Relaxed surfaces of Ca2Ir2Si (C2/c)

Miller indices refer to the conventional cell with roughly a = 9.6 Å, b = 5.8 Å, c = 7.3 Å, beta = 102.2°. A slab's termination, or an adsorbate's site, needn't be the most stable one. Unless it was free, the lattice is the bulk crystal's, which may come from another functional.

A (11-1) slab with H added as an adsorbate (Ca16HIr16Si8), relaxed in r2SCAN with the first 20 atoms held:
41
Lattice="-4.1326 8.3611 0 -7.1598 -8.3611 0 0 0 22.5085" pbc="T T F"
Ca -4.32 -3.198 6.252
Ca -2.807 5.163 6.252
Si -9.785 0.007 6.708
Si -4.138 0.007 6.708
Ca -6.884 1.279 6.846
Ca -1.237 1.279 6.846
Ir -5.381 -6.086 6.994
Ir -3.867 2.276 6.994
Ir -8.223 -1.334 7.806
Ir -2.577 -1.334 7.806
Ir -5.651 -1.35 7.924
Ir -4.137 7.011 7.924
Ca -7.082 -4.055 8.398
Ca -5.568 4.307 8.398
Ir -8.308 3.443 8.861
Ir -2.662 3.443 8.861
Si -9.696 -2.563 9.203
Si -4.05 -2.563 9.203
Ca -9.86 0.869 9.512
Ca -4.214 0.869 9.512
Ca -7.083 -0.859 10.501
Ca -1.413 -0.868 10.468
Si -7.253 2.584 10.817
Si -1.59 2.565 10.804
Ir -8.637 -3.437 11.153
Ir -2.995 -3.396 11.166
Ca -5.723 -4.291 11.611
Ca -4.207 4.046 11.611
Ir -7.159 -7.02 12.092
Ir -5.653 1.366 12.094
Ir -8.729 1.345 12.213
Ir -3.074 1.344 12.212
Ir -7.426 -2.262 13.007
Ir -5.829 6.049 13.057
Ca -10.066 -1.3 13.22
Ca -4.407 -1.266 13.175
Si -7.167 0.009 13.31
Si -1.52 -0.032 13.263
Ca -8.474 -5.17 13.761
Ca -6.974 3.227 13.773
H -4.755 5.524 14.225

A (11-1) slab with H added as an adsorbate (Ca16HIr16Si8), relaxed in r2SCAN with the first 20 atoms held:
41
Lattice="-4.1326 8.3611 0 -7.1598 -8.3611 0 0 0 22.5085" pbc="T T F"
Ca -4.32 -3.198 6.252
Ca -2.807 5.163 6.252
Si -9.785 0.007 6.708
Si -4.138 0.007 6.708
Ca -6.884 1.279 6.846
Ca -1.237 1.279 6.846
Ir -5.381 -6.086 6.994
Ir -3.867 2.276 6.994
Ir -8.223 -1.334 7.806
Ir -2.577 -1.334 7.806
Ir -5.651 -1.35 7.924
Ir -4.137 7.011 7.924
Ca -7.082 -4.055 8.398
Ca -5.568 4.307 8.398
Ir -8.308 3.443 8.861
Ir -2.662 3.443 8.861
Si -9.696 -2.563 9.203
Si -4.05 -2.563 9.203
Ca -9.86 0.869 9.512
Ca -4.214 0.869 9.512
Ca -7.043 -0.9 10.499
Ca -1.451 -0.869 10.497
Si -7.204 2.583 10.788
Si -1.61 2.572 10.799
Ir -8.634 -3.436 11.152
Ir -2.989 -3.431 11.154
Ca -5.717 -4.301 11.624
Ca -4.216 4.06 11.573
Ir -7.21 -6.979 12.135
Ir -5.643 1.332 12.07
Ir -3.072 1.323 12.199
Ir -8.626 1.354 12.259
Ir -7.428 -2.284 13.022
Ir -5.901 6.084 13.01
Ca -10.055 -1.266 13.126
H -5.87 -6.589 13.233
Ca -4.397 -1.299 13.187
Si -7.106 -0.034 13.339
Si -1.531 -0.015 13.336
Ca -8.592 -5.103 13.768
Ca -6.87 3.229 13.775

A (11-1) slab with OH added as an adsorbate (Ca16HIr16OSi8), relaxed in r2SCAN with the first 20 atoms held:
42
Lattice="-4.1326 8.3611 0 -7.1598 -8.3611 0 0 0 22.5085" pbc="T T F"
Ca -4.32 -3.198 6.252
Ca -2.807 5.163 6.252
Si -9.785 0.007 6.708
Si -4.138 0.007 6.708
Ca -6.884 1.279 6.846
Ca -1.237 1.279 6.846
Ir -5.381 -6.086 6.994
Ir -3.867 2.276 6.994
Ir -8.223 -1.334 7.806
Ir -2.577 -1.334 7.806
Ir -5.651 -1.35 7.924
Ir -4.137 7.011 7.924
Ca -7.082 -4.055 8.398
Ca -5.568 4.307 8.398
Ir -8.308 3.443 8.861
Ir -2.662 3.443 8.861
Si -9.696 -2.563 9.203
Si -4.05 -2.563 9.203
Ca -9.86 0.869 9.512
Ca -4.214 0.869 9.512
Ca -7.061 -0.89 10.514
Ca -1.418 -0.847 10.484
Si -7.233 2.567 10.814
Si -1.618 2.553 10.813
Ir -8.65 -3.459 11.138
Ir -7.043 4.918 11.077
Ca -4.215 4.019 11.61
Ca -5.671 -4.282 11.861
Ir -7.168 -6.997 12.083
Ir -5.669 1.331 12.105
Ir -8.72 1.309 12.153
Ir -3.107 1.312 12.202
Ir -5.833 6.103 12.943
Ir -7.55 -2.267 13.037
Ca -10.095 -1.275 13.168
Ca -4.395 -1.45 13.325
Si -7.17 -0.009 13.308
Si -1.522 0.004 13.287
Ca -8.615 -5.19 13.757
Ca -7.126 3.343 13.797
O -4.761 -3.66 14.04
H -5.599 -3.641 14.525

A (11-1) slab with OH added as an adsorbate (Ca16HIr16OSi8), relaxed in r2SCAN with the first 20 atoms held:
42
Lattice="-4.1326 8.3611 0 -7.1598 -8.3611 0 0 0 22.5085" pbc="T T F"
Ca -4.32 -3.198 6.252
Ca -2.807 5.163 6.252
Si -9.785 0.007 6.708
Si -4.138 0.007 6.708
Ca -6.884 1.279 6.846
Ca -1.237 1.279 6.846
Ir -5.381 -6.086 6.994
Ir -3.867 2.276 6.994
Ir -8.223 -1.334 7.806
Ir -2.577 -1.334 7.806
Ir -5.651 -1.35 7.924
Ir -4.137 7.011 7.924
Ca -7.082 -4.055 8.398
Ca -5.568 4.307 8.398
Ir -8.308 3.443 8.861
Ir -2.662 3.443 8.861
Si -9.696 -2.563 9.203
Si -4.05 -2.563 9.203
Ca -9.86 0.869 9.512
Ca -4.214 0.869 9.512
Ca -7.073 -0.901 10.504
Ca -1.454 -0.85 10.496
Si -7.255 2.586 10.837
Si -1.589 2.574 10.806
Ir -8.615 -3.44 11.135
Ir -2.997 -3.438 11.144
Ca -4.195 4.067 11.638
Ca -5.704 -4.339 11.828
Ir -5.669 1.277 12.016
Ir -7.173 -6.97 12.106
Ir -3.093 1.278 12.101
Ir -8.722 1.324 12.183
Ir -7.46 -2.276 13.041
Ir -5.968 6.167 13.004
Ca -10.066 -1.231 13.085
Ca -4.43 -1.283 13.209
Si -7.184 -0.007 13.306
Si -1.516 0.046 13.293
Ca -1.799 3.284 13.81
Ca -6.294 3.179 13.891
O -4.019 3.879 14.078
H -4.303 4.796 14.279
